Relaxed point defects in AgZn2InTe4 (I-4)

Each is one defect in a periodic cell, named by the atoms that it adds and removes. Nearby atoms may have rearranged, and its site needn't be the most stable one. Unless it was free, the lattice is the bulk crystal's, which may come from another functional.

Zn in place of one In atom (Ag12In11Te48Zn25, charge -1), relaxed in r2SCAN:
96
Lattice="-9.4536 -9.4536 -6.273 9.4536 -9.4536 -6.273 6.3024 -6.3024 12.5459" pbc="T T T"
Te 1.56 -17.214 -10.999
Zn -0.009 -15.762 -9.399
Te -1.456 -17.317 -7.799
Te 1.443 -14.199 -7.799
Zn -6.294 -12.6 -6.278
Zn 6.286 -12.606 -6.269
Ag -3.148 -9.451 -6.273
Ag 3.141 -9.453 -6.267
Ag 9.448 -9.451 -6.272
Zn 0.044 -18.862 -6.22
Ag 3.11 -15.788 -6.227
Ag -3.119 -15.72 -6.232
Zn -0.056 -12.651 -6.222
Te 4.691 -20.345 -4.726
Te 4.7 -14.057 -4.733
Te -4.698 -11.159 -4.726
Te 1.583 -11.155 -4.738
Te 7.888 -11.149 -4.733
Te -1.589 -7.753 -4.724
Te 4.711 -7.758 -4.728
Te 1.505 -17.371 -4.644
Te -1.51 -14.144 -4.644
Zn 3.102 -18.852 -3.168
Zn -3.094 -12.646 -3.173
Zn -0.002 -15.762 -3.129
In 6.29 -15.753 -3.135
Zn 3.086 -12.658 -3.11
Zn 9.463 -12.591 -3.138
In -6.292 -9.463 -3.134
In 0.004 -9.463 -3.132
In 6.299 -9.457 -3.118
Zn -3.158 -6.305 -3.131
Zn 3.156 -6.29 -3.14
Te -1.615 -17.265 -1.62
Te 1.609 -14.247 -1.625
Te 1.696 -20.46 -1.539
Te 4.601 -17.345 -1.535
Te -4.596 -14.153 -1.538
Te 7.998 -14.155 -1.546
Te 4.585 -11.061 -1.549
Te -1.699 -11.043 -1.536
Te 10.901 -11.027 -1.532
Te 1.704 -7.86 -1.543
Te -4.621 -7.848 -1.531
Te -1.699 -4.735 -1.541
Te 4.615 -4.748 -1.533
Zn -3.105 -15.791 -0.054
Zn 3.098 -15.717 -0.053
Ag 6.298 -18.908 -0.002
Zn 9.447 -15.756 -0.006
Ag 0.033 -12.632 -0.041
Ag 6.291 -12.6 0.012
Zn -3.165 -9.458 -0.007
Zn 3.166 -9.453 0.007
Ag 0 -6.301 0
Te 4.736 -20.607 1.545
Te 1.555 -17.209 1.53
Te 7.857 -17.207 1.542
Te -1.562 -14.297 1.529
Te 4.724 -14.315 1.534
Te 11.038 -14.3 1.541
Te 1.555 -10.911 1.533
Te 7.86 -10.902 1.534
Te -1.567 -7.999 1.541
Te 4.752 -8.001 1.542
Te 1.565 -4.601 1.54
In 3.143 -18.895 3.138
In 9.439 -18.91 3.148
Zn 6.285 -15.759 3.141
Zn 12.613 -15.751 3.127
Zn 0.01 -15.74 3.124
In -3.157 -12.601 3.118
In 3.164 -12.592 3.131
In 9.45 -12.588 3.136
Zn 0.007 -9.449 3.131
In 3.173 -6.295 3.136
Zn 6.361 -9.404 3.171
Te -1.449 -17.305 4.727
Te 4.851 -17.326 4.743
Te 11.15 -17.305 4.727
Te 1.462 -14.185 4.732
Te 7.753 -14.192 4.727
Te 14.057 -14.191 4.731
Te -1.456 -11.011 4.725
Te 4.864 -10.997 4.724
Te 1.461 -7.889 4.729
Ag 9.415 -9.422 6.238
Zn -0.009 -12.607 6.27
Zn 6.298 -12.601 6.27
Zn 12.593 -12.603 6.268
Ag 3.155 -9.455 6.277
Ag 3.152 -3.151 6.268
Te 1.584 -11.148 7.817
Te 7.896 -11.142 7.807
Te 4.723 -7.746 7.802
In 6.303 -9.446 9.403

One Zn vacancy (Ag12In12Te48Zn23, charge -2), relaxed in r2SCAN:
95
Lattice="-9.4536 -9.4536 -6.273 9.4536 -9.4536 -6.273 6.3024 -6.3024 12.5459" pbc="T T T"
Ag 0.059 -18.833 -12.48
Te 1.489 -17.102 -10.906
Te -1.351 -17.25 -7.914
Te 1.342 -14.256 -7.919
Ag 3.082 -15.671 -6.346
Zn 0.082 -12.643 -6.339
Ag -3.15 -9.471 -6.284
Ag 3.158 -9.443 -6.254
Zn 6.306 -12.566 -6.248
Te 1.578 -17.45 -4.771
Te -1.59 -14.056 -4.769
Te 4.699 -20.364 -4.733
Te 4.695 -14.058 -4.745
Te -4.719 -11.162 -4.737
Te 1.586 -11.15 -4.731
Te 7.883 -11.116 -4.72
Te -1.607 -7.756 -4.723
Te 4.722 -7.758 -4.727
Zn 3.12 -18.886 -3.162
In -0.008 -15.756 -3.177
Zn -3.15 -12.624 -3.175
In -6.365 -9.404 -3.234
In 6.282 -15.745 -3.134
Zn 3.149 -12.597 -3.139
Zn 9.454 -12.565 -3.142
In 0.004 -9.453 -3.139
Zn -3.191 -6.306 -3.125
Zn 3.185 -6.294 -3.146
In 6.346 -9.388 -3.048
Te 1.681 -20.455 -1.551
Te -4.615 -14.164 -1.551
Te 1.682 -14.168 -1.554
Te 8.003 -14.158 -1.552
Te -1.714 -11.045 -1.552
Te 10.91 -11.023 -1.551
Te 4.626 -4.737 -1.55
Te 4.602 -17.361 -1.538
Te 4.592 -11.045 -1.546
Te -4.643 -7.873 -1.545
Te 1.693 -7.849 -1.545
Te -1.717 -4.734 -1.535
Zn 9.36 -9.414 -0.061
Ag 6.363 -6.38 -0.071
Zn 3.131 -15.768 -0.009
Zn 9.422 -15.766 0.019
Ag -0.015 -12.602 -0.007
Ag 6.291 -12.609 -0.008
Ag 12.581 -12.597 -0.019
Zn 3.135 -9.461 -0.008
Zn -3.18 -9.447 -0.016
Ag -0.017 -6.301 0.005
Zn 3.162 -3.165 -0.024
Zn 3.174 -21.955 0.056
Ag 6.222 -18.972 0.074
Te 1.543 -17.203 1.544
Te 7.86 -17.234 1.548
Te -1.581 -14.291 1.548
Te 4.739 -14.315 1.536
Te 11.034 -14.301 1.542
Te 1.548 -10.907 1.548
Te 7.846 -10.909 1.538
Te -1.575 -8.007 1.547
Te 4.736 -7.995 1.523
Te 1.551 -4.596 1.536
Te 4.793 -20.706 1.64
In 3.201 -18.954 3.046
Zn -0.01 -15.757 3.137
Zn 6.296 -15.791 3.141
In 3.145 -12.623 3.129
In 9.436 -12.595 3.137
Zn 6.285 -9.456 3.13
In 3.138 -6.308 3.122
In 9.401 -18.959 3.232
Zn 12.606 -15.727 3.166
In -3.165 -12.59 3.171
Zn -0.028 -9.471 3.16
Te -1.473 -17.302 4.745
Te 4.834 -17.334 4.725
Te 11.152 -17.302 4.733
Te 1.448 -14.197 4.73
Te 7.743 -14.203 4.732
Te 4.829 -11.011 4.732
Te 1.441 -7.892 4.738
Te 7.742 -7.884 4.719
Te 14.043 -14.175 4.763
Te -1.456 -11.016 4.767
Zn -0.047 -12.692 6.335
Zn 6.286 -12.611 6.272
Ag 3.129 -9.457 6.302
Ag 9.437 -9.443 6.273
Zn 6.284 -6.301 6.273
Te 7.881 -11.152 7.814
Te 1.567 -11.146 7.829
Te 4.699 -7.746 7.824
In 6.298 -9.451 9.42
